Relaxed structures: amorphous Sb20Si13Te35Se32

A learned potential made each cell by melting and quenching, and DFT then relaxed it at 0 K.

A cell of the glass, with its volume free (20 Sb, 32 Se, 13 Si and 35 Te atoms), relaxed in r2SCAN+rVV10:
100
Lattice="15.0683 0 0 0 15.0683 0 0 0 15.0683" pbc="T T T"
Se 9.566 8.834 0.038
Se 5.686 7.486 0.41
Sb 4.137 11.931 0.392
Te 1.541 9.124 0.54
Si 0.532 14.26 0.503
Te 5.48 14.372 0.67
Sb 10.859 10.912 0.882
Te 14.641 7.027 1.052
Se 13.455 14.916 1.115
Se 8.454 1.717 1.248
Sb 7.214 9.504 1.236
Sb 3.242 0.904 1.301
Te 3.178 4.887 1.259
Se 0.164 3.259 1.583
Sb 7.01 3.757 1.917
Se 11.881 6.229 2.003
Te 8.687 12.383 2.075
Sb 3.892 7.995 2.177
Se 1.882 13.877 2.283
Si 13.782 1.679 2.431
Te 14.303 10.841 2.715
Se 11.681 2.504 2.768
Te 4.766 10.678 2.912
Si 4.065 4.232 3.545
Se 5.421 2.399 3.572
Si 12.079 4.639 3.555
Sb 14.046 8.115 3.569
Si 0.37 3.485 3.854
Se 8.744 7.842 4.004
Te 5.524 6.168 4.349
Se 14.816 1.384 4.452
Si 9.069 12.904 4.493
Sb 10.448 9.718 4.554
Se 7.299 14.322 4.558
Te 1.601 8.441 4.688
Se 14.021 5.02 4.802
Se 11.117 13.901 4.762
Se 2.336 3.836 5.013
Se 10.362 4.583 5.112
Sb 13.52 11.361 5.386
Si 9.78 6.711 5.712
Te 2.7 12.215 5.896
Te 0.26 13.484 5.947
Se 8.842 11.206 6.027
Se 11.494 8.095 6.296
Sb 3.681 6.58 6.547
Te 15.049 9.337 6.741
Te 8.465 2.027 6.8
Se 4.676 0.55 6.887
Se 4.995 8.741 7.185
Sb 7.093 14.673 7.173
Sb 10.652 13.922 7.351
Te 12.638 0.818 7.624
Te 8.232 6.278 7.641
Si 3.672 13.738 7.666
Te 4.866 4.399 7.968
Se 11.988 11.769 8.175
Te 8.567 8.754 8.919
Sb 3.271 9.572 8.957
Se 5.132 12.494 8.987
Te 1.744 7.059 9.101
Sb 13.957 13.169 9.094
Se 13.159 4.154 9.289
Se 2.17 14.425 9.272
Te 8.716 2.787 9.454
Se 1.751 3.234 9.682
Si 3.179 5.01 9.709
Sb 11.969 1.922 10.203
Te 8.778 15.059 10.196
Te 0.09 10.9 10.555
Te 8.606 11.92 10.625
Si 3.949 13.725 10.575
Si 14.816 3.61 10.74
Te 6.172 6.916 10.697
Te 10.717 6.007 11.096
Se 4.883 0.613 11.212
Te 5.029 9.355 11.207
Se 14.339 1.525 11.458
Te 11.701 9.712 11.529
Te 12.518 13.835 11.503
Sb 9.155 8.277 11.711
Te 4.313 5.222 11.914
Sb 14.771 7.656 11.945
Si 10.742 12.07 11.88
Se 3.383 12.293 12.236
Sb 0.806 13.111 12.163
Sb 7.054 14.888 12.459
Se 7.284 2.441 12.867
Te 14.792 4.948 12.911
Te 2.224 8.427 13.027
Te 11.322 2.417 13.622
Sb 11.402 5.299 13.779
Te 12.975 8.626 13.945
Te 6.546 11.145 14.134
Se 1.654 0.655 14.231
Te 10.256 13.013 14.157
Si 8.978 2.865 14.389
Se 0.048 12.283 14.49
Se 8.781 5.115 14.606
Te 5.142 3.479 14.817

A cell of the glass, with its volume free (20 Sb, 32 Se, 13 Si and 35 Te atoms), relaxed in r2SCAN+rVV10:
100
Lattice="14.9365 0 0 0 14.9365 0 0 0 14.9365" pbc="T T T"
Se 14.387 1.865 0.054
Si 14.107 14.56 0.642
Te 6.257 7.605 0.912
Se 6.667 3.196 1.12
Se 10.833 2.627 1.226
Te 14.842 8.088 1.466
Te 3.356 4.816 1.643
Te 4.753 11.017 1.64
Te 9.289 6.242 1.774
Sb 3.732 8.324 1.906
Se 2.527 1.099 2.012
Se 11.445 10.635 2.016
Te 6.008 14.384 2.089
Sb 12.135 5.279 2.203
Sb 1.819 13.59 2.525
Se 14.206 14.164 2.888
Sb 8.615 14.298 3.002
Te 14.625 4.04 3.19
Se 13.004 7.428 3.616
Sb 8.701 3.853 3.663
Si 11.464 9.135 3.712
Sb 12.807 2.062 4.083
Si 3.106 1.372 4.187
Se 5.315 1.877 4.305
Se 9.442 8.331 4.434
Te 5.355 9.359 4.6
Te 8.232 12.142 4.765
Te 11.181 4.345 4.946
Se 1.782 7.258 4.934
Se 1.94 10.972 4.992
Sb 4.228 12.299 5.019
Se 2.141 3.154 5.246
Te 5.114 5.856 5.172
Te 8.538 1.081 5.315
Se 2.411 14.471 5.362
Se 11.918 13.757 5.468
Si 3.049 9.085 5.579
Se 12.16 10.17 5.638
Te 7.712 5.32 5.869
Sb 4.513 3.371 6.32
Si 10.314 9.089 6.432
Te 14.104 1.911 6.584
Sb 9.598 13.722 6.685
Si 1.467 7.216 7.213
Si 13.119 14.621 7.196
Sb 5.567 14.721 7.482
Se 8.868 10.411 7.651
Se 14.872 13.245 7.741
Se 3.079 8.714 7.843
Te 4.746 12.076 7.806
Se 14.281 7.805 7.851
Te 10.63 7.215 8.077
Se 1.575 5.171 8.211
Se 6.658 7.91 8.507
Te 8.202 2.15 8.805
Te 3.62 1.086 9.111
Si 8.753 8.579 9.069
Te 11.569 0.157 9.175
Se 12.121 10.875 9.165
Si 14.829 6.218 9.446
Se 7.406 14.711 9.382
Si 13.919 12.186 9.523
Se 5.166 4.67 9.582
Se 12.908 5.045 9.845
Te 0.435 2.247 10.123
Si 6.347 6.507 10.278
Si 6.985 3.579 10.494
Te 2.782 13.759 10.489
Te 0.684 10.738 10.649
Se 8.344 5.417 10.812
Sb 13.298 9.13 10.892
Te 6.888 11.721 10.984
Te 13.091 13.946 11.158
Se 0.734 7.007 11.349
Se 9.116 8.698 11.29
Sb 14.017 3.962 11.936
Se 5.131 7.559 11.854
Sb 9.842 11.845 11.943
Sb 1.065 0.396 12.18
Te 9.47 14.621 12.192
Se 6.414 2.478 12.345
Te 11.567 2.53 12.289
Te 2.895 4.271 12.357
Sb 5.513 13.623 12.654
Sb 6.789 9.465 12.855
Te 12.638 10.661 13.274
Te 3.109 1.846 13.605
Te 4.323 11.219 13.776
Te 8.946 5.68 13.998
Sb 8.432 2.689 14.196
Se 8.93 11.203 14.301
Te 2.077 8.198 14.362
Te 7.682 14.511 14.488
Si 12.134 1.644 14.588
Sb 1.48 5.352 14.566
Te 0.971 13.087 14.648
Sb 5.5 5.091 14.682
Te 13.056 6.87 14.697
Sb 10.722 9.24 14.844
Se 11.975 14.279 14.809

A cell of the glass, with its volume free (20 Sb, 32 Se, 13 Si and 35 Te atoms), relaxed in r2SCAN+rVV10:
100
Lattice="14.8835 0 0 0 14.8835 0 0 0 14.8835" pbc="T T T"
Te 4.704 3.985 0.023
Te 3.39 10.003 0.247
Sb 4.163 7.163 0.388
Te 12.928 7.291 0.411
Se 2.115 1.315 0.509
Sb 7.521 11.262 0.74
Te 8.191 1.707 0.832
Se 6.639 7.666 0.847
Sb 7.245 4.37 1.229
Se 13.983 14.183 1.168
Se 5.454 13.663 1.344
Se 12.539 2.933 1.586
Si 0.942 0.289 2.146
Se 1.016 4.888 2.112
Te 1.136 9.376 2.159
Si 6.442 0.604 2.271
Se 12.469 11.137 2.26
Se 10.079 5.644 2.651
Sb 14.435 7.012 2.757
Si 14.33 3.481 2.968
Te 2.41 13.357 3.039
Se 4.977 2.161 3.126
Si 13.311 13.121 3.063
Si 11.381 3.866 3.31
Se 4.026 6.769 3.351
Sb 6.469 7.737 3.69
Se 0.433 1.653 3.909
Te 4.828 10.664 3.864
Se 11.568 14.396 3.889
Te 9.074 11.161 4.097
Se 7.205 14.562 4.234
Si 11.552 10.563 4.263
Sb 2.765 8.814 4.436
Se 9.799 2.685 4.478
Se 6.764 5.144 4.518
Si 8.994 4.839 4.571
Se 11.893 8.374 4.64
Se 13.148 4.497 4.662
Te 0.288 12.593 4.722
Si 5.716 1.208 5.089
Sb 9.403 8.083 5.574
Te 3.056 4.125 5.784
Se 12.565 11.558 6.111
Si 11.664 13.672 6.056
Te 3.617 0.115 6.168
Si 5.336 10.231 6.342
Se 9.951 5.685 6.453
Se 6.105 8.138 6.473
Se 6.798 2.43 6.629
Si 8.792 11.561 6.592
Sb 1.418 6.224 6.724
Se 12.903 0.394 7.091
Se 6.6 12.017 7.104
Se 9.644 13.633 7.136
Se 3.244 10.699 7.247
Sb 2.399 2.215 7.678
Te 9.781 9.625 7.896
Te 14.832 9.125 8.022
Sb 5.869 0.53 8.4
Se 14.857 4.878 8.37
Se 3.217 7.002 8.47
Se 0.851 13.291 8.617
Si 2.384 9.097 8.753
Te 11.821 6.497 8.984
Si 13.701 14.332 9.04
Te 4.491 2.701 9.599
Se 9.059 3.696 9.793
Te 7.703 6.175 9.829
Te 6.305 8.846 9.786
Se 12.373 12.737 9.895
Te 4.545 12.814 9.965
Te 8.173 0.191 10.112
Sb 14.371 6.954 10.096
Sb 11.921 2.642 10.221
Se 14.227 1.264 10.304
Sb 14.749 11.382 10.428
Sb 2.443 14.598 10.768
Te 10.002 7.199 11.076
Te 2.442 9.865 11.121
Te 9.205 11.373 11.105
Te 1.938 3.254 11.92
Te 12.934 4.721 11.935
Te 12.827 9.25 11.871
Sb 6.564 13.512 11.923
Sb 8.513 2.434 11.979
Te 4.33 7.195 12.141
Sb 7.769 9.193 12.115
Se 10.935 1.495 12.357
Sb 5.945 4.767 12.432
Te 0.835 13.196 12.64
Te 4.614 0.701 12.715
Te 1.849 5.934 12.814
Sb 10.874 11.599 13.419
Te 14.581 3.189 13.543
Te 5.619 10.896 13.477
Te 8.49 5.214 13.657
Te 14.761 8.818 13.81
Te 8.983 13.423 14.6
Sb 3.26 13.925 14.607
Te 9.675 9.497 14.862

A cell of the glass, with its volume free (20 Sb, 32 Se, 13 Si and 35 Te atoms), relaxed in r2SCAN+rVV10:
100
Lattice="14.9568 0 0 0 14.9568 0 0 0 14.9568" pbc="T T T"
Se 13.047 5.319 0.685
Te 7.706 9.211 0.786
Se 5.59 12.428 0.968
Te 0.042 13.199 0.978
Sb 11.053 9.237 1.285
Se 1.518 6.714 1.499
Se 3.88 0.788 1.723
Te 14.381 2.377 1.716
Sb 8.077 11.884 1.722
Se 7.635 0.619 1.768
Te 6.494 5.29 1.918
Te 13.805 9.159 1.988
Si 14.261 6.69 2.088
Si 5.638 14.413 2.051
Sb 12.979 14.737 2.092
Se 11.246 12.021 2.173
Se 2.276 10.956 3.209
Te 10.463 7.381 3.308
Sb 1.713 13.525 3.315
Sb 7.535 7.89 3.377
Se 9.56 3.49 3.491
Te 4.575 8.242 3.872
Si 7.363 0.686 4.042
Te 2.649 3.893 4.01
Si 7.428 4.237 3.958
Te 0.818 1.924 4.143
Se 13.905 5.692 4.082
Se 5.913 13.906 4.284
Se 6.203 2.5 4.828
Se 14.456 13.194 4.807
Te 8.019 10.319 4.988
Sb 4.012 11.036 5.093
Se 9.271 0.126 5.155
Sb 1.292 6.088 5.254
Si 10.003 2.287 5.399
Te 12.484 2.352 5.352
Sb 10.708 9.6 5.543
Te 7.716 6.062 5.732
Se 2.946 13.606 6.051
Se 13.775 8.925 6.545
Sb 5.271 7.754 6.605
Si 0.77 13.569 6.644
Te 2.717 9.297 6.971
Se 8.944 3.353 7.142
Te 11.451 12.085 7.097
Te 3.886 5.374 7.172
Se 11.331 6.05 7.397
Te 0.103 4.843 7.495
Se 0.426 0.702 7.602
Sb 12.774 0.668 7.606
Se 6.42 14.469 7.603
Si 13.454 10.795 7.827
Te 9.953 8.111 7.894
Se 0.435 11.919 8.253
Sb 13.529 7.044 8.47
Se 5.955 10.993 8.526
Si 10.011 2.88 9.113
Si 5.565 13.093 9.236
Si 7.358 0.424 9.457
Te 12.503 2.822 9.484
Te 3.182 13.89 9.495
Se 9.615 0.69 9.586
Sb 3.729 9.941 9.646
Se 6.192 2.339 9.748
Se 5.079 7.706 9.792
Sb 3.077 5.994 9.875
Sb 10.223 10.704 10.137
Te 1.198 8.05 10.178
Te 13.007 9.993 10.324
Se 9.134 4.507 10.497
Se 6.952 13.721 10.989
Se 10.873 13.089 11.184
Si 7.378 3.326 11.441
Sb 1.942 12.27 11.517
Te 12.572 5.783 11.635
Te 14.585 13.997 11.584
Te 7.358 8.466 11.684
Si 12.838 12.232 11.82
Te 0.144 4.951 12.192
Te 3.887 0.986 12.477
Te 5.667 4.737 12.533
Te 9.857 9.271 12.548
Te 5.692 10.598 12.481
Te 14.317 2.346 12.804
Te 8.2 1.631 13.17
Se 3.389 7.154 13.344
Te 3.562 13.346 13.517
Se 12.634 11.272 13.897
Sb 0.981 7.814 14.128
Sb 11.715 6.977 14.164
Se 8.932 12.549 14.252
Te 10.15 3.182 14.363
Te 9.167 5.766 14.517
Te 1.829 10.545 14.538
Sb 1.411 1.466 14.61
Sb 4.352 9.223 14.617
Sb 4.947 2.568 14.653
Se 11.729 14.892 14.737
Se 2.606 3.756 14.904
Si 11.076 12.707 14.951

A cell of the glass, with its volume free (20 Sb, 32 Se, 13 Si and 35 Te atoms), relaxed in r2SCAN+rVV10:
100
Lattice="14.9186 0 0 0 14.9186 0 0 0 14.9186" pbc="T T T"
Sb 6.806 13.04 0.061
Se 11.354 3.156 0.22
Se 10.772 10.775 0.412
Se 10.834 7.221 0.545
Si 9.424 8.921 0.603
Se 14.498 11.468 0.858
Te 4.308 10.554 1.01
Te 2.795 13.624 1.112
Te 2.049 1.396 1.239
Sb 12.705 9.2 1.256
Se 12.066 14.435 1.263
Se 1.94 7.45 1.351
Te 13.806 5.513 1.457
Te 5.421 0.168 1.604
Si 9.787 14.361 1.62
Si 11.598 1.669 1.903
Te 4.724 4.157 2.03
Te 7.091 2.628 2.467
Sb 6.216 6.726 2.528
Si 3.024 8.999 2.564
Se 8.265 8.977 2.671
Te 8.862 12.364 2.778
Se 9.654 1.197 3.099
Se 10.134 4.804 3.171
Si 12.407 4.669 3.386
Sb 0.184 7.075 3.367
Se 13.031 2.429 3.507
Te 14.864 14.044 3.776
Se 1.594 10.175 3.884
Se 4.459 7.993 4.026
Te 5.423 11.374 3.963
Sb 6.717 13.878 3.953
Sb 1.315 1.609 4.113
Sb 2.761 12.593 4.193
Te 10.17 8.886 4.389
Te 12.933 11.49 4.579
Te 3.882 0.595 4.877
Te 7.105 6.073 5.134
Se 13.012 5.777 5.233
Te 1.043 4.988 5.33
Sb 9.906 6.202 5.334
Te 3.741 4.371 5.814
Se 11.982 0.511 6.296
Te 13.448 9.483 6.34
Te 7.48 3.006 6.484
Sb 14.041 13.816 6.484
Te 2.146 12.137 6.868
Te 7.541 0.328 7.275
Te 0.648 1.274 7.281
Se 6.096 8.699 7.383
Sb 3.102 14.85 7.622
Te 2.403 8.43 7.694
Se 10.329 12.416 7.817
Sb 0.195 6.689 8.231
Si 3.514 4.209 8.302
Se 6.505 12.152 8.453
Sb 10.803 0.004 8.57
Se 11.589 7.494 8.562
Si 8.542 3.749 8.671
Se 10.857 3.725 8.75
Si 4.554 7.795 8.838
Te 13.581 10.76 8.814
Se 8.238 6.017 8.886
Se 4.2 2.23 9.117
Si 6.558 9.982 9.2
Te 1.209 4.319 9.315
Si 8.665 12.101 9.308
Se 4.897 5.635 9.477
Si 10.418 5.84 9.577
Sb 6.686 0.536 9.977
Te 2.91 12.478 10.001
Te 13.267 14.854 10.045
Se 8.657 9.932 10.084
Sb 1.103 10.172 10.33
Se 7.703 2.841 10.594
Se 5.072 9.081 10.698
Sb 12.212 8.53 10.901
Te 14.728 7.225 11.024
Te 8.866 13.83 11.11
Te 1.707 1.079 11.894
Se 13.368 3.552 12
Te 10.695 6.244 12.046
Se 14.501 11.593 12.041
Sb 3.282 3.493 12.127
Te 5.45 13.108 12.484
Sb 11.251 2.248 12.596
Te 12.5 14.592 12.695
Sb 7.421 6.811 12.781
Sb 2.595 12.95 12.798
Te 4.594 6.436 13.511
Te 2.622 9.994 13.508
Se 5.272 2.434 13.557
Sb 14.752 2.166 13.762
Se 13.848 8.418 13.941
Si 0.081 10.383 13.929
Se 7.656 9.092 14.092
Te 1.571 4.41 14.196
Se 8.79 14.682 14.517
Si 5.658 4.43 14.565
Se 7.886 4.991 14.643

A cell of the glass, with its volume free (20 Sb, 32 Se, 13 Si and 35 Te atoms), relaxed in r2SCAN+rVV10:
100
Lattice="14.8779 0 0 0 14.8779 0 0 0 14.8779" pbc="T T T"
Si 5.571 0.684 0.326
Se 11.217 1.668 0.251
Si 13.461 1.377 0.432
Te 3.298 1.781 0.361
Se 10.975 11.579 0.774
Sb 1.891 11.035 0.93
Se 7.26 2.073 1.134
Sb 8.075 13.065 1.185
Se 14.622 3.132 1.262
Se 5.444 13.591 1.404
Te 6.772 6.523 1.526
Sb 12.261 4.396 1.563
Te 2.53 5.61 1.785
Te 10.566 8.378 1.979
Se 14.722 9.706 2.085
Te 13.355 14.262 2.074
Sb 10.687 0.351 2.603
Sb 7.862 9.119 2.6
Te 4.156 9.342 2.982
Te 1.825 12.983 3.064
Te 9.373 4.323 3.164
Te 13.426 6.169 3.463
Se 8.351 11.94 3.478
Te 4.926 3.404 3.732
Sb 2.015 7.609 3.75
Te 1.363 1.746 3.915
Sb 14.384 11.276 4.14
Sb 6.438 5.701 4.163
Te 11.292 2.541 4.315
Sb 10.85 6.426 4.69
Te 7.491 0.89 4.837
Sb 3.425 11.396 4.821
Se 8.004 8.358 5.142
Te 10.645 13.422 5.243
Te 0.644 4.293 5.259
Te 12.154 9.284 5.38
Te 3.174 0.503 5.594
Te 3.967 6.843 5.798
Se 1.296 10.197 5.78
Sb 9.52 10.265 6.124
Sb 5.619 2.514 6.304
Si 8.328 14.021 6.407
Se 6.747 12.297 6.457
Te 12.288 0.275 6.77
Te 2.917 4.476 6.942
Te 7.656 4.67 6.91
Te 0.162 6.902 6.936
Te 11.584 4.907 7.036
Sb 10.051 1.926 7.573
Te 14.865 12.379 7.895
Te 1.67 0.887 8.007
Se 5.73 9.08 8.011
Sb 12.523 7.507 8.103
Se 3.579 12.05 8.498
Si 5.79 12.751 8.51
Se 8.857 14.597 8.502
Se 9.457 9.334 8.645
Se 5.423 0.083 8.931
Te 14.507 9.8 9.161
Si 3.274 14.213 9.243
Se 14.364 3.608 9.292
Si 7.067 4.879 9.318
Si 7.365 9.838 9.437
Sb 0.982 5.735 9.485
Se 4.963 5.68 9.798
Si 5.131 7.96 9.93
Te 11.032 2.24 10.219
Se 7.074 2.746 10.172
Se 7.088 11.981 10.209
Te 13.622 13.486 10.181
Se 8.898 5.768 10.365
Se 2.958 8.503 10.454
Sb 12.283 10.973 10.548
Te 0.771 1.917 10.813
Te 13.678 7.128 10.75
Si 9.053 3.558 10.975
Se 6.849 8.565 11.293
Se 2.793 14.375 11.453
Sb 1.252 12.139 11.839
Se 10.154 12.622 12.347
Te 13.499 1.294 12.745
Sb 3.842 2.881 12.68
Si 3.194 9.035 12.699
Se 10.099 9.01 12.726
Te 1.811 4.858 12.879
Se 3.663 11.191 12.928
Se 6.331 0.686 12.996
Te 13.553 10.463 12.998
Se 9.25 3.388 13.246
Se 5.791 4.446 13.419
Si 7.169 2.69 13.805
Se 4.675 7.709 13.827
Se 1.251 8.376 13.813
Si 9.686 10.948 13.84
Sb 12.386 12.935 13.915
Te 12.422 5.968 14.044
Si 2.704 6.666 14.407
Te 0.913 13.34 14.388
Sb 9.84 7.024 14.501
Se 7.53 10.933 14.568
